Relaxed point defects in AsPB2 (Pna21)

Each is one defect in a periodic cell, named by the atoms that it adds and removes. Nearby atoms may have rearranged, and its site needn't be the most stable one. Unless it was free, the lattice is the bulk crystal's, which may come from another functional.

One interstitial H atom (As8B16HP8, net moment 1 μB), relaxed in r2SCAN+rVV10 with the lattice free:
33
Lattice="-5.7351 0.0047 -5.4031 -0.0211 -6.5518 5.4308 -11.5685 -13.0916 10.9203" pbc="T T T"
B -3.399 -2.504 -0.723
B -9.108 -5.747 -0.562
B -6.307 -4.183 -0.621
P -5.353 -5.799 0.002
B -5.338 -5.834 1.983
B -2.543 -4.068 2.047
B -10.998 -8.957 2.116
B -8.119 -7.46 2.134
P -6.242 -7.397 2.738
P -9.133 -9.007 2.791
As -3.402 -5.793 2.764
B -11.703 -10.731 4.75
B -6.232 -7.293 4.715
B -9.05 -9.05 4.768
B -15.053 -12.286 4.874
H -12.869 -10.777 5.177
As -5.347 -9.003 5.44
P -10.977 -12.337 5.477
P -8.184 -10.675 5.479
As -2.387 -7.443 5.457
B -11.116 -12.362 7.458
B -8.22 -10.616 7.485
B -16.782 -15.521 7.592
B -13.903 -13.994 7.588
As -6.232 -10.67 8.143
P -14.905 -15.58 8.22
P -12.026 -13.951 8.195
As -9.175 -12.309 8.203
B -12.02 -13.934 10.176
As -10.992 -15.558 10.919
As -8.176 -13.896 10.915
P -14.46 -17.206 11.082
As -12.102 -17.216 13.598
